Relaxed structures from a DFT study of these cases:
- methoxo(methyl)bis(methylcyclopentadienyl)hafnium adsorbed on a full inhibitor layer of butanethiol (bound by BuSH + OH* → C4H9S* + H2O; 3.3 per nm²) on amorphous HfO2 with 6.7 OH per nm²
- the reaction [C4H9S]* + Hf(MeCp)2Me(OMe) → Me* + [C4H9S]Hf(MeCp)2(OMe) (Hf(MeCp)2Me(OMe) = methoxo(methyl)bis(methylcyclopentadienyl)hafnium) at a full inhibitor layer of butanethiol (bound by BuSH + OH* → C4H9S* + H2O; 3.3 per nm²) on amorphous HfO2 with 6.7 OH per nm²
- the reaction O-H* + Hf(MeCp)2Me(OMe) → O-Hf(MeCp)2Me* + MeOH (Hf(MeCp)2Me(OMe) = methoxo(methyl)bis(methylcyclopentadienyl)hafnium) at a full inhibitor layer of butanethiol (bound by BuSH + OH* → C4H9S* + H2O; 3.3 per nm²) on amorphous HfO2 with 6.7 OH per nm²
- the reaction O-H* + Hf(MeCp)2Me(OMe) → O-Hf(MeCp)2(OMe)* + CH4 (Hf(MeCp)2Me(OMe) = methoxo(methyl)bis(methylcyclopentadienyl)hafnium) at a full inhibitor layer of butanethiol (bound by BuSH + OH* → C4H9S* + H2O; 3.3 per nm²) on amorphous HfO2 with 6.7 OH per nm²
- methoxo(methyl)bis(methylcyclopentadienyl)hafnium adsorbed on a full inhibitor layer of butanethiol (bound by BuSH + OH* → C4H9S* + H2O; 3.3 per nm²), less one molecule per cell, on amorphous HfO2 with 6.7 OH per nm²
- the reaction O-H* + Hf(MeCp)2Me(OMe) → O-Hf(MeCp)2Me* + MeOH (Hf(MeCp)2Me(OMe) = methoxo(methyl)bis(methylcyclopentadienyl)hafnium) at a full inhibitor layer of butanethiol (bound by BuSH + OH* → C4H9S* + H2O; 3.3 per nm²), less one molecule per cell, on amorphous HfO2 with 6.7 OH per nm²
- the reaction O-H* + Hf(MeCp)2Me(OMe) → O-Hf(MeCp)2(OMe)* + CH4 (Hf(MeCp)2Me(OMe) = methoxo(methyl)bis(methylcyclopentadienyl)hafnium) at a full inhibitor layer of butanethiol (bound by BuSH + OH* → C4H9S* + H2O; 3.3 per nm²), less one molecule per cell, on amorphous HfO2 with 6.7 OH per nm²
- the reaction [C4H9S]* + Hf(MeCp)2Me(OMe) → Me* + [C4H9S]Hf(MeCp)2(OMe) (Hf(MeCp)2Me(OMe) = methoxo(methyl)bis(methylcyclopentadienyl)hafnium) at a full inhibitor layer of butanethiol (bound by BuSH + OH* → C4H9S* + H2O; 3.3 per nm²), less one molecule per cell, on amorphous HfO2 with 6.7 OH per nm²

They can include metastable forms and reference structures, such as a clean host or a free molecule. Learned potentials proposed many of the starting structures, and made any amorphous part.

A slab (C30H66Hf29O60S4), relaxed in r2SCAN+rVV10 with the first 49 atoms held:
189
Lattice="11.0452 0 0 -0.3012 10.8186 0 0 0 32.5" pbc="T T F"
H 3.936 6.808 6
O 4.147 7.473 6.655
H 0.503 1.544 7.021
H 2.618 3.776 7.005
O 1.034 0.885 7.479
O 1.971 3.436 7.627
H 6.892 8.544 7.691
O 1.544 9.102 7.87
O 9.528 8.735 8.066
Hf 3.057 7.979 8.209
H 4.377 10.627 8.22
O 2.018 6.307 8.3
O 4.565 9.685 8.312
O 6.901 8.257 8.61
Hf -0.088 9.996 8.559
O 10.165 4.413 8.75
Hf 2.333 1.742 8.914
O 4.261 1.958 8.916
Hf 1.026 4.792 8.981
H 6.879 6.044 8.958
O 9.872 0.572 9.287
O 6.962 5.309 9.578
O 7.571 2.533 9.751
Hf 8.725 8.243 9.782
O 1.72 0.124 9.932
Hf 5.617 9.168 10.042
O 1.548 3.061 10.13
Hf 8.717 4.309 10.109
O 3.958 7.954 10.117
Hf 5.618 2.347 10.356
O 9.403 6.454 10.389
O 10.53 9.066 10.431
O 5.564 0.263 10.567
Hf 8.797 1.012 10.78
O 7.66 9.826 10.836
O 0.983 5.385 10.872
O 5.046 4.194 10.951
O 6.887 7.56 10.973
O 9.74 2.813 11.216
Hf 6.206 5.764 11.69
O 1.466 8.172 11.661
Hf 0.733 10.249 11.7
Hf -0.152 6.857 11.828
Hf 0.517 3.438 11.92
O 7.726 4.499 11.956
O 4.279 2.079 12.061
O 6.846 1.814 12.203
Hf 3.387 7.977 12.179
O 5.192 9.052 12.168
O 9.966 0.19 12.263
O 1.006 1.5 12.36
O 4.176 6.15 12.357
O 10.28 5.031 12.606
O 2.8 10.184 12.589
Hf 5.131 0.316 12.68
Hf 7.375 8.716 12.737
Hf 4.021 3.962 12.802
O 9.396 8.116 12.797
O 2.037 4.138 13.187
O 6.814 6.873 13.401
O 6.658 10.45 13.541
Hf 7.378 3.184 13.596
O 5.772 4.392 13.612
O 0.424 9.897 13.71
O 0.401 6.843 13.905
Hf 10.776 1.072 13.994
O 8.838 1.799 14.288
O -0.028 3.141 14.258
O 3.044 8.065 14.269
O 3.782 2.769 14.531
O 4.418 0.152 14.64
Hf 10.281 5.127 14.587
Hf 10.132 8.611 14.739
Hf 2.224 10.081 14.743
O 8.278 4.749 14.802
O 7.897 8.707 14.915
O 6.455 1.931 15.041
O 1.571 1.16 15.063
Hf 1.926 3.318 15.143
Hf 7.88 0.257 15.156
H 4.893 7.545 15.21
Hf 7.505 6.662 15.269
O 3.302 5.217 15.436
Hf 1.891 6.819 15.412
O 9.576 10.535 15.352
O 9.52 6.833 15.598
O 5.482 7.101 15.848
O 0.915 8.593 15.816
O 0.819 5.023 15.851
Hf 4.622 1.704 15.99
H 6.278 3.58 16.739
O 5.317 3.604 16.806
O 2.852 2.683 16.942
Hf 4.534 5.549 16.932
H 8.075 3.844 16.991
O 3.006 7.067 17.183
S 3.117 10.418 17.224
S 6.762 0.505 17.411
H 1.303 0.659 17.541
H 10.28 2.834 17.575
H 3.084 7.948 17.586
H 2.929 3.278 17.714
S 7.084 5.914 17.733
H 5.573 9.126 17.806
C 7.967 4.325 17.97
H 9.932 5.218 18.033
H 0.729 8.978 18.026
C 1.951 0.084 18.205
H 7.297 9.221 18.206
C 6.333 9.728 18.305
C 10.065 3.14 18.61
H 7.341 3.692 18.601
C 9.339 4.483 18.591
H 10.027 10.65 18.599
C 0.907 9.722 18.804
H 2.315 0.759 18.982
H 9.399 2.37 19.017
H 4.9 2.922 19.089
H 0.947 4.017 19.072
S 3.621 4.975 19.202
H 9.654 8.213 19.183
H 0.868 2.279 19.352
C 0.302 3.207 19.421
C 10.608 10.154 19.388
H 9.235 4.868 19.61
H 1.521 9.245 19.576
C 5.991 9.946 19.765
H 5.061 10.523 19.838
C 4.533 3.546 19.908
C 9.822 8.979 19.949
H 4.99 8.071 20.142
H 0.015 0.089 20.172
H 6.773 10.56 20.229
H 6.826 2.179 20.291
H 6.336 4.652 20.306
H 6.728 8.003 20.321
H 8.847 9.291 20.328
H 3.797 2.959 20.465
H 0.079 3.394 20.473
C 5.853 8.631 20.522
C 5.694 3.925 20.817
H 10.361 8.509 20.776
H 10.745 6.157 20.882
H 2.234 7.288 20.973
C 6.504 2.689 21.207
H 8.412 3.674 21.556
H 5.851 1.978 21.726
H 5.317 4.434 21.712
H 8.465 7.407 21.775
H 1.421 9.726 21.807
C 10.723 5.797 21.901
C 2.374 7.715 21.957
C 5.704 8.86 22.018
C 7.719 3.002 22.069
H 1.624 4.728 22.074
H 7.587 5.951 22.234
H 4.806 9.443 22.238
H 8.271 2.094 22.323
C 1.965 8.997 22.394
H 6.565 9.405 22.415
C 0.692 5.026 22.53
C 8.358 6.657 22.558
H 5.622 7.92 22.561
C 9.648 5.956 22.815
H 8.801 9.797 22.844
H 10.413 10.53 22.761
H 7.433 3.486 23.006
H 3.452 6.09 23.035
C 3.016 7.077 23.047
C 9.749 9.914 23.384
H 7.998 7.16 23.455
Hf 0.607 7.287 23.665
O 10.312 8.679 23.667
C 2.342 9.16 23.748
C 0.281 4.767 23.848
C 10.04 5.348 24.024
C 2.991 7.965 24.145
H 1.51 0.076 24.316
H 9.544 10.464 24.31
H 3.255 0.256 24.484
H 0.843 4.238 24.602
C 2.124 10.371 24.594
H 9.46 5.334 24.935
H 3.392 7.771 25.128
H 2.054 10.109 25.65
C 0.775 7.083 25.904
H 1.453 6.291 26.237
H 10.837 6.865 26.332
H 1.125 8.015 26.36

A slab (C30H66Hf29O60S4), relaxed in r2SCAN+rVV10 with the first 49 atoms held:
189
Lattice="11.0452 0 0 -0.3012 10.8186 0 0 0 32.5" pbc="T T F"
H 3.936 6.808 6
O 4.147 7.473 6.655
H 0.503 1.544 7.021
H 2.618 3.776 7.005
O 1.034 0.885 7.479
O 1.971 3.436 7.627
H 6.892 8.544 7.691
O 1.544 9.102 7.87
O 9.528 8.735 8.066
Hf 3.057 7.979 8.209
H 4.377 10.627 8.22
O 2.018 6.307 8.3
O 4.565 9.685 8.312
O 6.901 8.257 8.61
Hf -0.088 9.996 8.559
O 10.165 4.413 8.75
Hf 2.333 1.742 8.914
O 4.261 1.958 8.916
Hf 1.026 4.792 8.981
H 6.879 6.044 8.958
O 9.872 0.572 9.287
O 6.962 5.309 9.578
O 7.571 2.533 9.751
Hf 8.725 8.243 9.782
O 1.72 0.124 9.932
Hf 5.617 9.168 10.042
O 1.548 3.061 10.13
Hf 8.717 4.309 10.109
O 3.958 7.954 10.117
Hf 5.618 2.347 10.356
O 9.403 6.454 10.389
O 10.53 9.066 10.431
O 5.564 0.263 10.567
Hf 8.797 1.012 10.78
O 7.66 9.826 10.836
O 0.983 5.385 10.872
O 5.046 4.194 10.951
O 6.887 7.56 10.973
O 9.74 2.813 11.216
Hf 6.206 5.764 11.69
O 1.466 8.172 11.661
Hf 0.733 10.249 11.7
Hf -0.152 6.857 11.828
Hf 0.517 3.438 11.92
O 7.726 4.499 11.956
O 4.279 2.079 12.061
O 6.846 1.814 12.203
Hf 3.387 7.977 12.179
O 5.192 9.052 12.168
O 9.964 0.189 12.262
O 1.003 1.499 12.357
O 4.177 6.151 12.357
O 10.278 5.032 12.604
O 2.801 10.186 12.59
Hf 5.129 0.315 12.682
Hf 7.376 8.716 12.738
Hf 4.023 3.962 12.802
O 9.396 8.116 12.799
O 2.039 4.138 13.183
O 6.818 6.871 13.4
O 6.659 10.449 13.546
Hf 7.379 3.184 13.595
O 5.774 4.391 13.614
O 0.423 9.896 13.711
O 0.402 6.842 13.904
Hf 10.772 1.071 13.992
O 8.835 1.797 14.292
O -0.031 3.14 14.252
O 3.043 8.067 14.268
O 3.784 2.766 14.528
O 4.421 0.148 14.647
Hf 10.282 5.125 14.586
Hf 10.132 8.611 14.742
Hf 2.223 10.081 14.744
O 8.28 4.743 14.806
O 7.896 8.702 14.918
O 6.457 1.929 15.042
O 1.568 1.163 15.054
Hf 1.926 3.314 15.138
Hf 7.872 0.259 15.163
H 4.898 7.526 15.2
Hf 7.509 6.658 15.269
O 3.305 5.218 15.425
Hf 1.891 6.817 15.408
O 9.571 10.535 15.351
O 9.523 6.83 15.599
O 0.82 5.018 15.847
O 5.486 7.088 15.842
O 0.916 8.592 15.819
Hf 4.62 1.706 15.993
H 6.294 3.584 16.689
O 5.336 3.601 16.799
O 2.856 2.697 16.935
Hf 4.534 5.537 16.926
H 8.175 3.864 17.059
O 3.01 7.065 17.171
S 3.07 10.452 17.23
S 6.75 0.485 17.438
H 1.205 0.612 17.43
H 3.069 7.938 17.592
H 5.52 9.098 17.569
H 2.929 3.3 17.705
S 7.092 5.916 17.735
H 10.266 2.747 18.009
C 7.994 4.343 18.028
C 1.862 0.12 18.149
H 0.866 8.909 18.117
H 9.971 5.195 18.19
H 7.16 9.146 18.225
C 6.196 9.66 18.215
H 9.957 10.424 18.211
H 7.331 3.7 18.611
C 9.311 4.528 18.757
C 0.859 9.758 18.803
H 2.166 0.869 18.882
C 9.993 3.179 18.982
H 4.933 2.929 19.092
H 9.739 8.045 19.051
C 10.452 10.094 19.133
S 3.579 4.94 19.166
H 9.272 2.481 19.426
H 0.913 3.982 19.444
H 4.431 7.999 19.393
C 5.616 9.775 19.614
H 4.77 10.471 19.592
H 9.121 5.016 19.718
C 9.707 8.908 19.724
H 1.397 9.451 19.708
H 10.709 0.126 19.823
C 0.18 3.292 19.867
C 4.526 3.547 19.896
H 8.658 9.148 19.906
H 0.667 2.323 19.992
H 5.977 7.713 20.149
C 5.139 8.418 20.118
H 6.267 4.74 20.308
H 6.36 10.203 20.294
H 6.898 2.302 20.355
H 3.802 2.941 20.447
H 10.144 8.605 20.68
C 5.65 3.993 20.821
H -0.084 3.662 20.861
C 6.52 2.813 21.25
H 10.096 6.063 21.425
C 4.464 8.485 21.479
H 3.623 9.186 21.46
H 7.932 7.778 21.572
H 8.263 4.035 21.661
H 5.231 4.498 21.698
H 1.138 7.716 21.708
H 5.902 2.074 21.774
H 4.077 7.506 21.766
H 8.481 10.494 21.82
C 7.687 3.233 22.133
H 1.212 9.986 22.22
H 0.243 0.405 22.313
H 8.371 2.406 22.324
C 10.698 6.172 22.315
H 5.159 8.813 22.256
C 0.763 7.036 22.461
H 7.251 0.101 22.591
C 7.855 7.893 22.643
C 7.943 10.496 22.77
C 0.51 10.49 22.901
H 7.333 3.601 23.1
H 7.626 5.791 23.343
C 7.837 9.126 23.347
H 8.775 0.341 23.454
C 10.535 5.468 23.535
O 10.705 9.588 23.522
H 1.399 0.221 23.645
C 7.676 6.841 23.58
H 9.785 4.722 23.748
C 1.28 6.895 23.769
H 2.552 8.62 23.931
Hf 9.965 7.862 23.984
H 3.383 7.084 24.14
C 2.452 7.618 24.349
C 0.486 5.922 24.427
C 7.719 8.82 24.717
C 7.614 7.411 24.863
H 0.618 5.598 25.448
H 2.362 7.708 25.432
H 7.726 9.541 25.521
H 7.519 6.879 25.797
C 10.341 7.983 26.204
H 0.362 8.093 26.422
H 9.834 8.856 26.626
H 9.99 7.11 26.764

A slab (C30H66Hf29O60S4), relaxed in r2SCAN+rVV10 with the first 49 atoms held:
189
Lattice="11.0452 0 0 -0.3012 10.8186 0 0 0 32.5" pbc="T T F"
H 3.936 6.808 6
O 4.147 7.473 6.655
H 0.503 1.544 7.021
H 2.618 3.776 7.005
O 1.034 0.885 7.479
O 1.971 3.436 7.627
H 6.892 8.544 7.691
O 1.544 9.102 7.869
O 9.528 8.735 8.066
Hf 3.057 7.979 8.209
H 4.377 10.627 8.22
O 2.018 6.307 8.3
O 4.565 9.685 8.312
O 6.901 8.257 8.61
Hf -0.088 9.996 8.559
O 10.165 4.413 8.75
Hf 2.333 1.742 8.914
O 4.261 1.958 8.916
Hf 1.026 4.792 8.981
H 6.879 6.044 8.958
O 9.872 0.572 9.287
O 6.962 5.309 9.578
O 7.571 2.533 9.751
Hf 8.725 8.243 9.782
O 1.72 0.124 9.932
Hf 5.617 9.168 10.042
O 1.548 3.061 10.13
Hf 8.717 4.309 10.109
O 3.958 7.954 10.117
Hf 5.618 2.347 10.356
O 9.403 6.454 10.389
O 10.53 9.066 10.431
O 5.564 0.263 10.567
Hf 8.797 1.012 10.78
O 7.66 9.826 10.836
O 0.983 5.385 10.872
O 5.046 4.194 10.951
O 6.887 7.56 10.973
O 9.74 2.813 11.216
Hf 6.206 5.764 11.69
O 1.466 8.172 11.661
Hf 0.733 10.249 11.7
Hf -0.152 6.857 11.828
Hf 0.517 3.438 11.92
O 7.726 4.499 11.956
O 4.279 2.079 12.061
O 6.846 1.814 12.203
Hf 3.387 7.977 12.179
O 5.192 9.052 12.168
O 9.971 0.19 12.26
O 1.008 1.502 12.36
O 4.18 6.152 12.362
O 10.283 5.032 12.615
O 2.803 10.183 12.59
Hf 5.14 0.318 12.677
Hf 7.381 8.714 12.738
Hf 4.021 3.961 12.801
O 9.397 8.119 12.798
O 2.036 4.13 13.191
O 6.829 6.869 13.399
O 6.667 10.45 13.541
Hf 7.383 3.187 13.592
O 5.774 4.389 13.606
O 0.427 9.894 13.712
O 0.391 6.849 13.912
Hf 10.782 1.073 13.995
O 8.842 1.795 14.28
O -0.027 3.14 14.27
O 3.037 8.061 14.264
O 3.791 2.782 14.536
O 4.425 0.178 14.629
Hf 10.274 5.125 14.6
Hf 10.131 8.609 14.747
Hf 2.236 10.09 14.73
O 8.263 4.752 14.807
O 7.896 8.702 14.918
O 6.469 1.938 15.04
O 1.58 1.161 15.059
H 4.859 7.435 15.087
Hf 7.884 0.257 15.156
Hf 1.931 3.32 15.153
Hf 7.495 6.656 15.277
O 3.285 5.217 15.435
Hf 1.875 6.83 15.414
O 9.577 10.537 15.352
O 9.513 6.831 15.608
O 5.441 7.044 15.765
O 0.909 8.6 15.835
O 0.819 5.031 15.85
Hf 4.645 1.72 15.99
H 6.337 3.643 16.68
O 5.382 3.639 16.819
O 2.904 2.674 16.941
Hf 4.503 5.55 16.936
H 8.893 3.956 17.043
O 2.992 7.068 17.189
S 3.157 10.376 17.181
H 1.144 0.124 17.416
S 6.758 0.541 17.414
H 10.919 2.339 17.371
H 3.107 7.965 17.549
H 2.965 3.25 17.735
S 6.938 6.183 17.806
H 5.515 9.215 17.94
H 9.781 5.156 17.993
C 9.07 4.325 18.062
C 1.64 10.727 18.129
H 9.808 10.634 18.227
C -0.043 2.747 18.387
H 0.667 3.578 18.367
H 7.23 9.298 18.365
C 6.281 9.833 18.409
H 1.115 8.674 18.459
H 9.643 8.904 18.536
H 2.133 0.819 18.694
H 7.055 3.972 18.72
C 7.767 4.798 18.668
H 8.951 2.361 18.927
C 9.654 3.203 18.909
H 0.376 1.96 19.012
C 9.786 9.879 19.017
C 1.274 9.58 19.054
S 3.524 4.892 19.181
H 4.996 2.956 19.324
H 8.91 10.082 19.638
H 7.946 5.151 19.686
H 2.117 9.382 19.727
C 5.907 10.174 19.839
H 4.974 10.752 19.834
H 9.762 3.554 19.94
H 0.711 6.521 19.884
C 0.011 9.88 19.858
C 4.69 3.742 20.022
H 6.976 0.011 20.269
H 5.576 4.322 20.281
H 4.921 8.318 20.322
H 0.422 0.032 20.359
H 2.197 2.626 20.41
H 3.351 1.303 20.461
H 9.283 7.388 20.505
C 0.058 6.11 20.642
H 6.639 8.318 20.653
C 5.736 8.938 20.716
H -0.087 9.142 20.659
C 2.96 2.152 21.037
C 9.796 6.549 20.958
H 2.822 6.994 21.155
C 4.092 3.139 21.284
H 1.278 4.447 21.468
C 0.355 5.005 21.479
H 4.897 2.632 21.832
H 3.739 3.95 21.931
H 7.137 5.585 21.925
H 1.945 9.427 21.945
C 9.279 5.738 21.995
H 8.526 9.078 21.966
H 1.51 0.965 22.151
C 2.598 7.304 22.167
C 5.456 9.316 22.164
H 4.55 9.923 22.237
C 2.338 1.654 22.335
C 10.281 4.782 22.313
C 7.93 5.866 22.627
C 2.143 8.579 22.584
H 6.282 9.899 22.578
H 9.511 10.435 22.55
H 5.306 8.436 22.793
C 9.128 9.439 22.813
H 3.074 1.13 22.95
H 1.947 2.487 22.928
H 7.727 6.892 22.945
Hf 0.24 7.004 22.972
H 10.196 4.024 23.077
O 10.166 8.571 23.114
H 2.995 5.452 23.343
C 2.697 6.49 23.317
H 7.842 5.22 23.501
H 8.462 9.549 23.678
C 1.977 8.566 23.993
H 0.775 10.307 24.326
C 2.31 7.267 24.435
C 1.524 9.706 24.843
H 9.624 5.848 24.963
C 10.685 6.117 24.954
H 2.363 10.36 25.1
H 0.204 5.222 25.237
H 2.266 6.925 25.458
H 10.836 6.855 25.749
H 1.084 9.35 25.776

A slab (C16H46Hf28O59S4), relaxed in r2SCAN+rVV10 with the first 49 atoms held:
153
Lattice="11.0452 0 0 -0.3012 10.8186 0 0 0 30" pbc="T T F"
H 3.936 6.808 6
O 4.147 7.473 6.655
H 0.503 1.544 7.021
H 2.618 3.776 7.005
O 1.034 0.885 7.479
O 1.971 3.436 7.627
H 6.892 8.544 7.691
O 1.544 9.102 7.87
O 9.528 8.735 8.066
Hf 3.057 7.979 8.209
H 4.377 10.627 8.22
O 2.018 6.307 8.3
O 4.565 9.685 8.312
O 6.901 8.257 8.61
Hf -0.088 9.996 8.559
O 10.165 4.413 8.75
Hf 2.333 1.742 8.914
O 4.261 1.958 8.916
Hf 1.026 4.792 8.981
H 6.879 6.044 8.958
O 9.872 0.572 9.287
O 6.962 5.309 9.578
O 7.571 2.533 9.751
Hf 8.725 8.243 9.782
O 1.72 0.124 9.932
Hf 5.617 9.168 10.042
O 1.548 3.061 10.13
Hf 8.717 4.309 10.109
O 3.958 7.954 10.117
Hf 5.618 2.347 10.356
O 9.403 6.454 10.389
O 10.53 9.066 10.431
O 5.564 0.263 10.567
Hf 8.797 1.012 10.78
O 7.66 9.826 10.836
O 0.983 5.385 10.872
O 5.046 4.194 10.951
O 6.887 7.56 10.973
O 9.74 2.813 11.216
Hf 6.206 5.764 11.69
O 1.466 8.172 11.661
Hf 0.733 10.249 11.7
Hf -0.152 6.857 11.828
Hf 0.517 3.438 11.92
O 7.726 4.499 11.956
O 4.279 2.079 12.061
O 6.846 1.814 12.203
Hf 3.387 7.977 12.179
O 5.192 9.052 12.168
O 9.969 0.191 12.26
O 1.006 1.5 12.358
O 4.18 6.153 12.364
O 10.281 5.031 12.612
O 2.803 10.183 12.591
Hf 5.139 0.318 12.679
Hf 7.38 8.715 12.739
Hf 4.022 3.961 12.801
O 9.396 8.118 12.8
O 2.038 4.129 13.19
O 6.83 6.87 13.397
O 6.666 10.452 13.543
Hf 7.383 3.188 13.591
O 5.775 4.392 13.605
O 0.424 9.893 13.712
O 0.389 6.847 13.91
Hf 10.78 1.072 13.994
O 8.841 1.795 14.28
O -0.026 3.14 14.266
O 3.034 8.06 14.263
O 3.797 2.783 14.538
O 4.428 0.172 14.635
Hf 10.274 5.124 14.597
Hf 10.13 8.609 14.748
Hf 2.233 10.089 14.732
O 8.264 4.748 14.811
O 7.893 8.7 14.92
O 6.467 1.94 15.036
O 1.576 1.16 15.063
H 4.857 7.414 15.084
Hf 7.881 0.263 15.159
Hf 1.933 3.316 15.151
Hf 7.493 6.653 15.274
O 3.282 5.208 15.437
Hf 1.875 6.827 15.413
O 9.573 10.537 15.352
O 9.511 6.828 15.606
O 0.817 5.027 15.849
O 5.44 7.027 15.763
O 0.907 8.596 15.834
Hf 4.646 1.719 15.993
H 6.342 3.643 16.693
O 5.387 3.629 16.832
O 2.908 2.673 16.94
Hf 4.493 5.538 16.944
H 8.813 3.9 17.091
O 2.999 7.07 17.176
S 3.137 10.372 17.178
H 1.113 0.058 17.439
S 6.768 0.537 17.433
H 10.792 2.276 17.36
H 3.11 7.966 17.538
H 2.971 3.25 17.736
H 5.593 9.138 17.698
S 6.927 6.195 17.805
H 9.761 5.148 17.899
C 9.051 4.332 18.071
C 1.626 10.71 18.145
H 0.659 3.524 18.234
C -0.076 2.724 18.346
C 6.248 9.763 18.308
H 9.784 10.522 18.275
H 7.224 9.28 18.363
H 1.2 8.647 18.562
H 9.712 8.787 18.594
H 2.104 0.827 18.673
C 7.783 4.857 18.711
H 7.068 4.044 18.84
C 9.681 3.255 18.945
H 0.361 1.95 18.974
H 8.964 2.438 19.08
C 1.31 9.584 19.116
C 9.804 9.77 19.068
S 3.496 4.89 19.179
H 5.017 2.995 19.343
H 4.734 10.562 19.588
H 7.998 5.266 19.702
H 4.663 8.059 19.726
H 8.921 9.928 19.689
C 5.652 9.971 19.688
H 2.154 9.456 19.803
H 9.883 3.667 19.94
C 0.029 9.847 19.908
C 4.677 3.77 20.037
H 5.54 4.377 20.312
H 6.343 10.562 20.303
H 0.395 0.012 20.386
H 3.431 1.307 20.397
C 5.328 8.648 20.372
H 2.196 2.557 20.451
H 6.243 8.054 20.474
H -0.036 9.117 20.721
C 3.008 2.1 21.027
C 4.083 3.143 21.29
H 3.746 9.415 21.645
C 4.674 8.842 21.734
H 4.904 2.67 21.844
H 3.683 3.932 21.936
H 1.711 0.734 22.123
H 4.428 7.885 22.196
C 2.466 1.498 22.316
H 5.334 9.388 22.415
H 3.266 1.032 22.897
H 2.01 2.269 22.941

A slab (C16H46Hf28O59S4), relaxed in r2SCAN+rVV10 with the first 49 atoms held:
153
Lattice="11.0452 0 0 -0.3012 10.8186 0 0 0 30" pbc="T T F"
H 3.936 6.808 6
O 4.147 7.473 6.655
H 0.503 1.544 7.021
H 2.618 3.776 7.005
O 1.034 0.885 7.479
O 1.971 3.436 7.627
H 6.892 8.544 7.691
O 1.544 9.102 7.87
O 9.528 8.735 8.066
Hf 3.057 7.979 8.209
H 4.377 10.627 8.22
O 2.018 6.307 8.3
O 4.565 9.685 8.312
O 6.901 8.257 8.61
Hf -0.088 9.996 8.559
O 10.165 4.413 8.75
Hf 2.333 1.742 8.914
O 4.261 1.958 8.916
Hf 1.026 4.792 8.981
H 6.879 6.044 8.958
O 9.872 0.572 9.287
O 6.962 5.309 9.578
O 7.571 2.533 9.751
Hf 8.725 8.243 9.782
O 1.72 0.124 9.932
Hf 5.617 9.168 10.042
O 1.548 3.061 10.13
Hf 8.717 4.309 10.109
O 3.958 7.954 10.117
Hf 5.618 2.347 10.356
O 9.403 6.454 10.389
O 10.53 9.066 10.431
O 5.564 0.263 10.567
Hf 8.797 1.012 10.78
O 7.66 9.826 10.836
O 0.983 5.385 10.872
O 5.046 4.194 10.951
O 6.887 7.56 10.973
O 9.74 2.813 11.216
Hf 6.206 5.764 11.69
O 1.466 8.172 11.661
Hf 0.733 10.249 11.7
Hf -0.152 6.857 11.828
Hf 0.517 3.438 11.92
O 7.726 4.499 11.956
O 4.279 2.079 12.061
O 6.846 1.814 12.203
Hf 3.387 7.977 12.179
O 5.192 9.052 12.168
O 9.961 0.207 12.268
O 1.002 1.506 12.368
O 4.204 6.165 12.413
O 10.292 5.033 12.605
O 2.788 10.181 12.587
Hf 5.176 0.334 12.699
Hf 7.397 8.695 12.725
Hf 4.02 3.952 12.79
O 9.409 8.131 12.778
O 2.045 4.144 13.215
O 6.909 6.831 13.38
O 6.697 10.431 13.498
Hf 7.366 3.175 13.612
O 5.771 4.386 13.591
O 0.399 9.908 13.715
O 0.349 6.862 13.93
Hf 10.771 1.083 14.007
O 2.928 8.061 14.24
O 8.817 1.774 14.318
O -0.028 3.15 14.27
O 4.368 0.14 14.636
O 3.822 2.847 14.568
Hf 10.259 5.125 14.59
H 4.893 6.848 14.61
Hf 10.091 8.593 14.748
Hf 2.192 10.071 14.724
O 8.285 4.749 14.762
O 6.372 1.767 14.871
O 7.885 8.693 14.886
Hf 7.87 0.192 15.148
O 1.579 1.195 15.08
Hf 1.943 3.351 15.179
Hf 7.437 6.61 15.291
Hf 1.817 6.86 15.442
O 9.567 10.528 15.369
O 5.355 6.922 15.458
O 3.243 5.28 15.565
O 9.469 6.821 15.641
O 0.79 5.036 15.872
O 0.85 8.626 15.852
Hf 4.63 1.665 15.959
H 8.787 2.818 16.672
S 6.098 3.944 16.831
O 2.968 2.713 16.974
Hf 4.414 5.841 17.039
H 10.243 3.669 17.168
O 2.905 7.29 17.223
S 3.071 10.415 17.233
H 1.029 0.075 17.377
S 6.66 0.631 17.363
H 3.023 8.249 17.411
C 9.332 3.189 17.545
H 3.168 3.36 17.678
H 8.566 5.197 17.716
S 6.49 7.358 17.754
H 10.24 1.25 17.886
C 1.513 10.778 18.126
C 8.487 4.243 18.249
C 7.015 3.881 18.419
C 9.741 2.038 18.452
H 1.943 0.922 18.625
H 1.155 8.712 18.574
O 3.696 4.893 18.665
H 5.569 9.618 18.685
H 6.91 2.859 18.778
H 8.875 1.584 18.941
C 6.164 10.505 18.905
H 10.076 9.889 18.98
H 6.518 4.539 19.13
C 1.163 9.669 19.104
H 10.429 2.382 19.229
H 8.908 4.417 19.249
H 3.001 5.209 19.245
H 7.164 10.19 19.208
H 7.988 6.327 19.354
C 7.269 7.141 19.389
H 4.848 0.924 19.553
H 7.836 8.055 19.583
C -0.2 9.873 19.761
H 1.939 9.601 19.876
C 5.795 0.555 19.961
H 0.065 0.036 20.246
H 6.415 1.433 20.17
H 5.567 6.096 20.2
H 10.511 7.798 20.296
C 6.245 6.907 20.488
H 5.618 7.798 20.598
C 10.53 8.781 20.774
H 4.623 9.742 21.067
H 9.56 8.94 21.251
C 5.235 10.629 21.27
H 7.124 9.554 21.397
H 0.24 8.749 21.565
H 7.488 5.646 21.704
C 6.901 6.564 21.822
H 4.935 0.453 21.92
C 6.514 10.232 21.997
H 7.615 7.348 22.095
H 7.424 0.295 22.216
H 5.172 5.588 22.687
C 5.877 6.385 22.933
H 6.301 9.73 22.942
H 5.299 7.301 23.081
H 6.351 6.133 23.883
